Relaxed structures from a DFT study of the Al vacancy at the threading edge (a-type) dislocation in AlN (P63mc)

They can include metastable forms and reference structures, such as a clean host or a free molecule. Learned potentials proposed many of the starting structures, and made any amorphous part.

The defect in the dipole's cell (Al339N340, charge -3), relaxed in r2SCAN:
679
Lattice="26.4386 0 -0.0002 1.6211 26.9622 -0.0001 0 0 9.9566" pbc="T T T"
Al 27.169 21.936 0.002
Al 20.279 21.958 0.009
N 9.053 9.116 1.834
N 22.324 16.318 1.809
N 25.141 16.323 1.811
N 21.155 19.231 1.806
N 26.321 19.221 1.798
N 23.747 21.799 1.833
N 18.849 0.241 1.897
N 22.114 0.16 1.896
N 25.38 0.195 1.898
N 2.249 0.326 1.899
N 15.542 0.42 1.899
N 5.578 0.488 1.899
N 12.219 0.619 1.903
N 8.913 0.693 1.908
N 20.521 2.843 1.897
N 23.737 2.816 1.897
N 0.534 2.873 1.9
N 3.813 3.007 1.904
N 17.282 2.952 1.9
N 13.988 3.136 1.904
N 7.149 3.209 1.898
N 10.617 3.373 1.914
N 22.156 5.487 1.894
N 25.309 5.496 1.895
N 2.03 5.589 1.898
N 19 5.561 1.896
N 15.825 5.709 1.902
N 5.199 5.759 1.891
N 12.606 5.946 1.91
N 9.439 6.445 1.897
N 20.686 8.218 1.886
N 23.733 8.172 1.885
N 26.782 8.23 1.887
N 3.363 8.383 1.891
N 17.674 8.359 1.887
N 6.323 8.577 1.888
N 14.725 8.567 1.884
N 11.9 8.881 1.854
N 22.24 10.888 1.873
N 25.226 10.892 1.873
N 1.75 11.04 1.88
N 19.281 11.028 1.878
N 16.359 11.245 1.883
N 4.677 11.261 1.886
N 13.469 11.491 1.876
N 7.527 11.597 1.872
N 10.547 11.684 1.865
N 23.733 13.555 1.851
N 20.807 13.682 1.861
N 26.659 13.685 1.862
N 3.13 13.937 1.878
N 17.902 13.93 1.877
N 14.986 14.145 1.88
N 6.032 14.197 1.88
N 9.024 14.323 1.879
N 12.038 14.31 1.878
N 1.577 16.599 1.864
N 19.454 16.605 1.866
N 4.504 16.832 1.878
N 16.522 16.813 1.877
N 7.499 16.972 1.883
N 10.529 17.014 1.884
N 13.551 16.961 1.882
N 2.854 19.456 1.873
N 18.17 19.465 1.871
N 5.897 19.598 1.883
N 15.146 19.603 1.882
N 8.983 19.677 1.887
N 12.075 19.679 1.887
N 27.223 21.928 1.893
N 20.185 21.972 1.881
N 4.089 22.136 1.888
N 16.934 22.175 1.886
N 7.331 22.279 1.892
N 10.535 22.337 1.893
N 13.725 22.303 1.891
N 22.07 24.485 1.895
N 25.386 24.471 1.897
N 2.29 24.622 1.896
N 18.729 24.684 1.894
N 5.614 24.794 1.895
N 8.911 24.949 1.898
N 15.426 24.872 1.895
N 12.161 24.982 1.898
Al 23.734 15.332 2.435
Al 20.822 15.481 2.45
Al 26.643 15.484 2.45
Al 1.422 18.409 2.436
Al 19.608 18.423 2.435
Al 18.547 21.23 2.449
Al 23.725 23.566 2.444
Al 18.883 2.034 2.477
Al 22.122 1.954 2.477
Al 25.36 1.986 2.479
Al 2.192 2.109 2.483
Al 15.602 2.21 2.478
Al 5.495 2.257 2.489
Al 12.268 2.428 2.478
Al 8.914 2.519 2.482
Al 20.562 4.636 2.481
Al 23.733 4.608 2.482
Al 0.469 4.665 2.485
Al 17.378 4.746 2.482
Al 3.643 4.792 2.492
Al 14.152 4.93 2.481
Al 10.821 5.202 2.477
Al 22.196 7.283 2.483
Al 25.272 7.292 2.485
Al 1.898 7.386 2.49
Al 19.136 7.357 2.485
Al 4.921 7.548 2.5
Al 16.119 7.504 2.487
Al 13.17 7.714 2.487
Al 7.921 7.828 2.505
Al 10.398 8.057 2.467
Al 20.725 10.015 2.481
Al 23.734 9.966 2.479
Al 26.744 10.027 2.482
Al 3.277 10.186 2.487
Al 17.758 10.163 2.483
Al 6.218 10.407 2.483
Al 14.833 10.373 2.482
Al 11.949 10.644 2.482
Al 9.06 10.805 2.481
Al 22.242 12.678 2.47
Al 25.226 12.681 2.471
Al 1.736 12.843 2.476
Al 19.296 12.832 2.474
Al 4.654 13.076 2.48
Al 16.385 13.056 2.478
Al 13.47 13.277 2.483
Al 7.552 13.357 2.487
Al 10.532 13.433 2.487
Al 3.096 15.75 2.473
Al 17.939 15.744 2.471
Al 15.005 15.942 2.479
Al 6.027 15.982 2.482
Al 9.021 16.098 2.485
Al 12.032 16.085 2.484
Al 22.374 18.048 2.475
Al 25.087 18.062 2.472
Al 4.399 18.623 2.474
Al 16.634 18.612 2.472
Al 13.6 18.747 2.478
Al 7.452 18.756 2.479
Al 10.53 18.798 2.481
Al 22.239 20.682 2.502
Al 25.33 20.736 2.482
Al 2.467 21.21 2.453
Al 5.735 21.376 2.469
Al 15.31 21.385 2.467
Al 8.943 21.462 2.475
Al 12.125 21.464 2.475
Al 20.365 23.709 2.452
Al 27.079 23.683 2.458
Al 3.98 23.907 2.468
Al 17.048 23.953 2.464
Al 7.287 24.064 2.473
Al 10.541 24.127 2.475
Al 13.777 24.092 2.472
Al 22.09 26.282 2.467
Al 25.37 26.265 2.469
Al 2.234 26.399 2.475
Al 18.788 26.461 2.472
Al 5.559 26.572 2.478
Al 8.901 26.746 2.476
Al 15.471 26.664 2.473
Al 12.177 26.785 2.475
Al 6.676 4.856 2.586
N 23.731 19.317 2.73
N 10.446 8.025 4.328
N 9.068 10.781 4.336
N 23.733 15.26 4.308
N 20.756 15.384 4.328
N 26.712 15.386 4.327
N 22.197 17.871 4.315
N 25.268 17.87 4.31
N 1.491 18.38 4.332
N 19.539 18.386 4.332
N 22.123 1.981 4.386
N 25.364 2.013 4.387
N 2.199 2.141 4.389
N 18.88 2.06 4.387
N 15.599 2.237 4.39
N 5.51 2.302 4.394
N 12.262 2.457 4.398
N 8.908 2.553 4.404
N 20.563 4.646 4.383
N 23.734 4.62 4.383
N 0.471 4.677 4.385
N 3.654 4.811 4.388
N 17.382 4.756 4.385
N 14.162 4.94 4.389
N 6.806 4.97 4.365
N 10.834 5.208 4.399
N 19.139 7.346 4.376
N 22.197 7.275 4.376
N 25.274 7.285 4.377
N 1.899 7.375 4.379
N 4.911 7.527 4.377
N 16.133 7.484 4.374
N 7.892 7.737 4.378
N 13.203 7.684 4.369
N 23.735 9.943 4.366
N 20.716 9.989 4.368
N 26.755 10.001 4.369
N 17.743 10.132 4.371
N 3.293 10.156 4.373
N 14.823 10.344 4.373
N 6.229 10.371 4.379
N 11.948 10.624 4.357
N 22.228 12.635 4.353
N 25.241 12.639 4.353
N 1.774 12.791 4.362
N 19.26 12.78 4.361
N 4.681 13.043 4.373
N 16.361 13.023 4.37
N 7.571 13.333 4.365
N 13.454 13.255 4.369
N 10.528 13.415 4.361
N 3.131 15.716 4.364
N 17.905 15.707 4.362
N 14.983 15.919 4.37
N 6.05 15.961 4.37
N 9.028 16.086 4.371
N 12.023 16.071 4.371
N 4.431 18.611 4.37
N 16.603 18.595 4.368
N 13.587 18.741 4.375
N 7.464 18.754 4.376
N 10.529 18.797 4.377
N 21.897 20.939 4.421
N 25.579 20.933 4.423
N 2.499 21.226 4.382
N 18.524 21.236 4.381
N 5.747 21.394 4.382
N 15.301 21.397 4.381
N 8.947 21.476 4.383
N 12.122 21.476 4.382
N 23.726 23.584 4.385
N 20.363 23.782 4.375
N 27.091 23.757 4.378
N 3.993 23.948 4.382
N 17.035 23.987 4.38
N 7.295 24.095 4.386
N 10.542 24.15 4.385
N 13.769 24.117 4.384
N 22.09 26.321 4.385
N 25.37 26.302 4.386
N 2.243 26.442 4.387
N 18.78 26.498 4.387
N 5.569 26.613 4.388
N 15.461 26.697 4.389
N 8.905 26.78 4.392
N 12.172 26.813 4.391
Al 23.734 18.778 4.682
Al 9.474 6.518 4.939
Al 1.565 16.587 4.945
Al 19.465 16.591 4.944
Al 27.179 21.942 4.943
Al 20.283 21.959 4.926
Al 22.076 24.483 4.95
Al 18.852 0.248 4.96
Al 22.113 0.168 4.96
Al 25.375 0.205 4.962
Al 2.242 0.345 4.964
Al 15.549 0.432 4.963
Al 5.574 0.517 4.965
Al 12.223 0.636 4.963
Al 8.915 0.709 4.964
Al 23.736 2.825 4.966
Al 0.529 2.887 4.966
Al 20.522 2.851 4.965
Al 3.807 3.026 4.962
Al 17.287 2.963 4.964
Al 13.997 3.152 4.963
Al 7.144 3.264 4.956
Al 10.624 3.391 4.962
Al 22.158 5.493 4.968
Al 25.306 5.503 4.968
Al 2.025 5.595 4.968
Al 19.008 5.564 4.966
Al 15.841 5.711 4.962
Al 5.22 5.759 4.952
Al 12.634 5.952 4.953
Al 20.688 8.215 4.97
Al 23.733 8.173 4.97
Al 26.781 8.229 4.972
Al 17.679 8.348 4.971
Al 3.361 8.376 4.975
Al 14.737 8.548 4.971
Al 6.333 8.552 4.971
Al 11.91 8.861 4.963
Al 9.069 9.07 4.952
Al 22.237 10.882 4.968
Al 25.229 10.886 4.969
Al 1.76 11.026 4.971
Al 19.272 11.012 4.969
Al 4.685 11.245 4.971
Al 16.355 11.229 4.969
Al 13.463 11.476 4.971
Al 7.546 11.571 4.973
Al 10.543 11.664 4.97
Al 23.733 13.541 4.957
Al 20.785 13.651 4.963
Al 26.683 13.655 4.964
Al 3.137 13.924 4.964
Al 17.897 13.916 4.962
Al 14.979 14.131 4.97
Al 6.045 14.181 4.972
Al 9.027 14.313 4.972
Al 12.031 14.297 4.973
Al 22.284 16.205 4.967
Al 25.183 16.204 4.963
Al 4.503 16.82 4.969
Al 16.527 16.8 4.967
Al 7.498 16.966 4.973
Al 10.529 17.01 4.974
Al 13.551 16.952 4.972
Al 21.129 19.179 4.993
Al 26.338 19.172 4.992
Al 2.837 19.44 4.968
Al 18.19 19.446 4.965
Al 5.887 19.598 4.971
Al 15.158 19.598 4.969
Al 8.98 19.68 4.972
Al 12.08 19.679 4.971
Al 23.727 21.739 5.037
Al 4.066 22.15 4.962
Al 16.969 22.18 4.958
Al 7.323 22.292 4.967
Al 10.537 22.347 4.967
Al 13.738 22.311 4.965
Al 25.379 24.467 4.952
Al 2.273 24.632 4.959
Al 18.75 24.68 4.955
Al 5.604 24.814 4.964
Al 15.437 24.883 4.961
Al 8.911 24.965 4.965
Al 12.165 24.995 4.964
N 23.738 18.983 6.51
N 11.9 8.881 6.832
N 9.053 9.116 6.812
N 10.547 11.684 6.843
N 23.733 13.551 6.827
N 20.797 13.676 6.843
N 26.671 13.677 6.843
N 22.304 16.267 6.801
N 25.165 16.261 6.797
N 1.584 16.595 6.84
N 19.446 16.599 6.839
N 21.058 19.267 6.839
N 26.41 19.256 6.838
N 20.245 21.972 6.842
N 18.849 0.241 6.875
N 22.114 0.162 6.874
N 25.381 0.196 6.875
N 2.249 0.326 6.877
N 15.543 0.416 6.877
N 5.578 0.488 6.877
N 12.219 0.618 6.881
N 8.913 0.693 6.886
N 20.52 2.842 6.875
N 23.738 2.816 6.875
N 0.534 2.873 6.878
N 3.813 3.006 6.883
N 17.281 2.952 6.878
N 13.989 3.135 6.882
N 7.149 3.209 6.876
N 10.617 3.373 6.893
N 22.156 5.487 6.872
N 25.309 5.496 6.873
N 2.031 5.588 6.877
N 19 5.56 6.875
N 15.825 5.709 6.88
N 5.199 5.759 6.869
N 12.606 5.945 6.888
N 9.439 6.445 6.876
N 20.685 8.217 6.864
N 23.733 8.171 6.863
N 26.782 8.229 6.866
N 3.364 8.381 6.87
N 17.673 8.357 6.866
N 6.324 8.576 6.866
N 14.724 8.566 6.862
N 22.239 10.887 6.851
N 25.227 10.89 6.852
N 1.753 11.036 6.859
N 19.279 11.025 6.857
N 16.358 11.244 6.861
N 4.678 11.259 6.864
N 13.468 11.491 6.855
N 7.528 11.597 6.85
N 3.134 13.933 6.856
N 17.898 13.926 6.855
N 14.984 14.145 6.858
N 6.034 14.196 6.858
N 9.025 14.322 6.857
N 12.038 14.31 6.857
N 4.51 16.83 6.857
N 16.517 16.811 6.856
N 7.501 16.972 6.862
N 10.53 17.015 6.862
N 13.55 16.961 6.861
N 2.866 19.445 6.852
N 18.16 19.452 6.851
N 5.902 19.598 6.862
N 15.142 19.603 6.86
N 8.985 19.678 6.866
N 12.075 19.679 6.865
N 23.726 21.795 6.92
N 27.214 21.95 6.851
N 4.087 22.136 6.865
N 16.947 22.173 6.862
N 7.331 22.279 6.87
N 10.536 22.337 6.871
N 13.728 22.303 6.87
N 22.07 24.492 6.869
N 25.389 24.475 6.871
N 2.29 24.622 6.871
N 18.735 24.674 6.868
N 5.613 24.794 6.873
N 8.912 24.949 6.876
N 15.428 24.87 6.873
N 12.162 24.982 6.877
Al 10.398 8.057 7.445
Al 22.24 12.679 7.449
Al 25.227 12.682 7.45
Al 23.733 15.333 7.444
Al 22.41 18.089 7.385
Al 25.06 18.078 7.38
Al 21.874 20.916 7.404
Al 25.572 20.895 7.4
Al 2.475 21.2 7.432
Al 18.548 21.215 7.426
Al 5.736 21.376 7.448
Al 15.313 21.384 7.446
Al 20.367 23.734 7.44
Al 27.086 23.709 7.446
Al 3.981 23.907 7.448
Al 17.049 23.951 7.445
Al 22.09 26.288 7.449
Al 25.37 26.27 7.45
Al 18.883 2.035 7.456
Al 22.122 1.956 7.456
Al 25.361 1.987 7.457
Al 2.192 2.109 7.461
Al 15.603 2.208 7.457
Al 5.495 2.257 7.467
Al 12.268 2.427 7.457
Al 8.914 2.519 7.461
Al 20.562 4.636 7.46
Al 23.733 4.608 7.46
Al 0.469 4.665 7.463
Al 17.378 4.745 7.46
Al 3.643 4.791 7.471
Al 14.153 4.929 7.459
Al 10.822 5.202 7.456
Al 22.196 7.282 7.462
Al 25.272 7.292 7.463
Al 1.898 7.385 7.468
Al 19.136 7.357 7.464
Al 4.922 7.547 7.478
Al 16.118 7.503 7.466
Al 13.17 7.713 7.466
Al 7.921 7.827 7.483
Al 20.725 10.014 7.46
Al 23.734 9.966 7.458
Al 26.744 10.026 7.462
Al 3.279 10.184 7.466
Al 17.757 10.161 7.462
Al 6.218 10.406 7.462
Al 14.832 10.372 7.461
Al 11.948 10.643 7.46
Al 9.06 10.804 7.459
Al 1.741 12.837 7.459
Al 19.291 12.828 7.457
Al 4.657 13.074 7.459
Al 16.383 13.054 7.458
Al 13.469 13.276 7.461
Al 7.553 13.356 7.466
Al 10.532 13.433 7.465
Al 20.814 15.479 7.46
Al 26.654 15.477 7.46
Al 3.101 15.746 7.452
Al 17.934 15.739 7.451
Al 15.002 15.94 7.459
Al 6.03 15.98 7.462
Al 9.022 16.098 7.464
Al 12.032 16.084 7.463
Al 1.445 18.389 7.479
Al 19.584 18.398 7.48
Al 4.408 18.621 7.458
Al 16.626 18.609 7.455
Al 13.598 18.747 7.458
Al 7.455 18.756 7.459
Al 10.53 18.798 7.459
Al 8.943 21.462 7.453
Al 12.126 21.464 7.453
Al 23.726 23.593 7.451
Al 7.287 24.064 7.451
Al 10.542 24.127 7.453
Al 13.778 24.092 7.451
Al 2.236 26.401 7.454
Al 18.788 26.459 7.45
Al 5.559 26.572 7.456
Al 8.901 26.746 7.455
Al 15.471 26.663 7.452
Al 12.177 26.785 7.453
Al 6.676 4.856 7.564
N 25.137 17.944 9.172
N 22.327 17.954 9.178
N 6.806 4.97 9.343
N 13.203 7.685 9.348
N 10.446 8.026 9.307
N 23.735 9.943 9.345
N 20.717 9.99 9.346
N 26.754 10.002 9.348
N 11.949 10.624 9.335
N 9.068 10.782 9.315
N 22.231 12.636 9.331
N 25.237 12.64 9.331
N 1.765 12.8 9.344
N 19.269 12.79 9.343
N 16.365 13.026 9.35
N 7.569 13.334 9.343
N 13.456 13.255 9.347
N 10.528 13.416 9.339
N 23.733 15.261 9.306
N 20.782 15.41 9.333
N 26.687 15.41 9.333
N 3.12 15.721 9.343
N 17.917 15.713 9.342
N 6.045 15.963 9.35
N 9.027 16.086 9.35
N 12.024 16.072 9.349
N 21.863 21.007 9.336
N 25.59 20.992 9.332
N 18.522 21.244 9.343
N 22.123 1.982 9.364
N 25.365 2.014 9.365
N 2.199 2.142 9.367
N 18.879 2.061 9.365
N 15.598 2.238 9.368
N 5.511 2.302 9.372
N 12.262 2.458 9.376
N 8.908 2.554 9.382
N 20.563 4.647 9.362
N 23.735 4.62 9.361
N 0.471 4.678 9.363
N 3.655 4.811 9.366
N 17.381 4.756 9.364
N 14.162 4.941 9.367
N 10.834 5.208 9.377
N 19.14 7.346 9.354
N 22.197 7.276 9.354
N 25.274 7.285 9.355
N 1.898 7.375 9.357
N 4.91 7.529 9.356
N 16.133 7.485 9.353
N 7.892 7.737 9.356
N 17.746 10.135 9.35
N 3.29 10.159 9.353
N 14.825 10.345 9.352
N 6.228 10.372 9.358
N 4.677 13.046 9.353
N 14.988 15.921 9.35
N 1.458 18.39 9.351
N 19.571 18.397 9.353
N 4.42 18.615 9.352
N 16.613 18.599 9.35
N 13.59 18.742 9.354
N 7.461 18.754 9.355
N 10.529 18.797 9.356
N 2.497 21.234 9.352
N 5.746 21.395 9.36
N 15.301 21.398 9.357
N 8.947 21.476 9.361
N 12.122 21.476 9.36
N 23.725 23.619 9.362
N 20.357 23.787 9.355
N 27.095 23.761 9.362
N 3.994 23.949 9.361
N 17.034 23.989 9.359
N 7.296 24.095 9.364
N 10.542 24.15 9.364
N 13.769 24.117 9.363
N 22.088 26.325 9.364
N 25.373 26.306 9.365
N 2.245 26.443 9.365
N 18.778 26.499 9.363
N 5.569 26.613 9.366
N 15.46 26.698 9.367
N 8.905 26.78 9.371
N 12.172 26.813 9.37
Al 18.851 0.249 9.939
Al 22.113 0.167 9.939
Al 25.376 0.206 9.941
Al 2.243 0.345 9.943
Al 15.549 0.433 9.941
Al 5.574 0.517 9.943
Al 12.223 0.636 9.941
Al 8.915 0.71 9.942
Al 23.736 2.825 9.944
Al 0.529 2.887 9.945
Al 20.522 2.851 9.943
Al 3.807 3.026 9.941
Al 17.287 2.963 9.942
Al 13.997 3.152 9.941
Al 7.144 3.264 9.934
Al 10.623 3.391 9.94
Al 22.158 5.493 9.946
Al 25.306 5.504 9.947
Al 2.025 5.596 9.946
Al 19.008 5.564 9.944
Al 15.841 5.712 9.94
Al 5.219 5.76 9.931
Al 12.634 5.953 9.931
Al 9.475 6.518 9.918
Al 20.688 8.216 9.948
Al 23.733 8.174 9.948
Al 26.781 8.23 9.95
Al 17.68 8.35 9.949
Al 14.737 8.549 9.95
Al 6.333 8.553 9.949
Al 11.91 8.861 9.941
Al 9.069 9.07 9.93
Al 22.238 10.886 9.944
Al 25.228 10.89 9.945
Al 1.756 11.032 9.949
Al 19.276 11.019 9.946
Al 4.684 11.248 9.95
Al 16.356 11.231 9.948
Al 13.463 11.477 9.949
Al 10.543 11.664 9.948
Al 23.733 13.553 9.933
Al 20.801 13.671 9.937
Al 26.667 13.674 9.939
Al 3.131 13.93 9.942
Al 17.903 13.922 9.94
Al 14.982 14.132 9.948
Al 22.33 16.334 9.875
Al 25.137 16.33 9.877
Al 1.547 16.602 9.928
Al 19.484 16.606 9.928
Al 4.494 16.823 9.947
Al 16.536 16.804 9.944
Al 21.302 19.196 9.884
Al 26.161 19.183 9.878
Al 2.812 19.45 9.946
Al 18.214 19.458 9.943
Al 5.88 19.598 9.95
Al 15.164 19.599 9.947
Al 12.081 19.679 9.95
Al 23.727 21.718 9.874
Al 4.062 22.15 9.94
Al 16.971 22.18 9.937
Al 7.322 22.292 9.945
Al 10.537 22.347 9.946
Al 13.739 22.311 9.943
Al 22.074 24.483 9.934
Al 25.379 24.468 9.936
Al 2.273 24.632 9.943
Al 18.75 24.681 9.941
Al 5.604 24.815 9.943
Al 15.436 24.884 9.941
Al 8.911 24.965 9.944
Al 12.165 24.995 9.943
Al 3.36 8.378 9.953
Al 7.545 11.572 9.951
Al 6.042 14.182 9.951
Al 9.026 14.313 9.951
Al 12.032 14.298 9.951
Al 7.495 16.966 9.952
Al 10.529 17.01 9.952
Al 13.554 16.952 9.951
Al 8.979 19.68 9.95
